Relaxed surfaces of CoPdLa13Bi10Te3 (R3)

Miller indices refer to the conventional cell with roughly a = 17.0 Å, c = 11.5 Å. A slab's termination, or an adsorbate's site, needn't be the most stable one. Unless it was free, the lattice is the bulk crystal's, which may come from another functional.

A (10-11) slab (20 Bi, 2 Co, 26 La, 2 Pd and 6 Te atoms, net moment 0.5 μB), relaxed in r2SCAN with the first 29 atoms held:
56
Lattice="10.5294 0 0 3.122 10.0559 0 0 0 33.6422" pbc="T T F"
Bi 6.239 9.205 12.447
La 3.11 2.429 12.77
Bi 3.01 5.722 13.152
La 3.025 9.101 13.499
Bi 10.476 2.323 13.829
La 10.41 5.602 14.176
Pd 5.161 7.288 14.39
Te 10.397 8.958 14.482
La 7.346 2.234 14.855
Bi 7.294 5.497 15.309
La 7.295 8.862 15.658
Te 4.2 2.104 15.943
La 4.063 5.394 16.351
Bi 4.074 8.764 16.703
La 1.002 2.025 16.939
Bi 11.449 5.302 17.334
La 11.42 8.584 17.651
Bi 8.362 1.845 18.02
La 8.337 5.18 18.419
Bi 8.315 8.499 18.769
Co 10.432 0.132 18.935
La 5.197 1.72 19.122
Te 5.135 5.033 19.462
La 5.189 8.365 19.811
Bi 1.999 1.649 20.102
La 1.933 4.984 20.454
Bi 12.532 8.311 20.802
La 9.362 1.584 21.211
Bi 9.361 4.967 21.567
La 8.22 6.349 7.949
Bi 8.274 9.697 8.22
La 5.17 2.863 8.791
Bi 5.05 6.184 8.798
Co 7.452 5.035 9.429
La 5.256 9.497 9.416
Bi 1.997 2.772 9.581
La 2.129 6.023 10.134
Te 12.582 9.377 10.318
La 9.424 2.685 10.679
Bi 9.484 5.955 11.011
La 9.38 9.267 11.258
Bi 6.271 2.476 11.787
La 6.271 5.809 12.01
La 9.306 8.253 21.96
Bi 6.116 1.5 22.331
La 6.136 4.91 22.836
Bi 6.194 8.209 23.065
La 2.919 1.411 23.15
Pd 8.337 3.036 23.501
Te 2.933 4.743 23.617
La 3.044 8.09 23.808
Bi 10.509 1.274 24.513
La 10.328 4.696 24.755
Te 10.582 7.926 25.015
La 7.4 1.096 25.37
Bi 7.286 4.259 25.861

A (10-11) slab (20 Bi, 2 Co, 26 La, 2 Pd and 6 Te atoms, net moment 0.8 μB), relaxed in r2SCAN with the first 29 atoms held:
56
Lattice="10.5294 0 0 3.122 10.0559 0 0 0 33.5263" pbc="T T F"
La 6.24 5.822 12.328
Bi 6.239 9.205 12.683
La 3.11 2.429 13.006
Bi 3.01 5.722 13.388
La 3.025 9.101 13.735
Bi 10.476 2.323 14.065
La 10.41 5.602 14.412
Pd 5.161 7.288 14.626
Te 10.397 8.958 14.718
La 7.346 2.234 15.091
Bi 7.294 5.497 15.545
La 7.295 8.862 15.894
Te 4.2 2.104 16.179
La 4.063 5.394 16.587
Bi 4.074 8.764 16.939
La 1.002 2.025 17.175
Bi 11.449 5.302 17.57
La 11.42 8.584 17.887
Bi 8.362 1.845 18.256
La 8.337 5.18 18.655
Bi 8.315 8.499 19.005
Co 10.432 0.132 19.171
La 5.197 1.72 19.358
Te 5.135 5.033 19.698
La 5.189 8.365 20.047
Bi 1.999 1.649 20.338
La 1.933 4.984 20.69
Bi 12.532 8.311 21.038
La 9.362 1.584 21.447
Bi 8.303 3.13 7.776
La 8.18 6.354 8.112
Bi 8.227 9.519 8.444
La 5.173 2.672 8.775
Bi 5.168 6.072 9.154
La 5.232 9.428 9.653
Bi 2.081 2.677 9.83
Co 7.32 4.29 9.916
La 2.129 5.906 10.348
Te 12.576 9.219 10.559
La 9.514 2.506 10.814
Bi 9.394 5.886 11.156
La 9.373 9.217 11.467
Bi 6.307 2.501 11.899
Bi 9.364 4.937 21.767
La 9.323 8.218 22.152
Bi 6.128 1.448 22.535
La 6.16 4.854 22.823
Bi 6.228 8.107 23.334
La 2.929 1.329 23.352
Te 3.05 4.672 23.873
Pd 8.211 3.164 23.959
La 3.069 8.042 24.008
Bi 10.534 1.224 24.773
La 10.484 4.62 24.767
Te 10.588 7.826 25.276
La 7.443 0.963 25.436
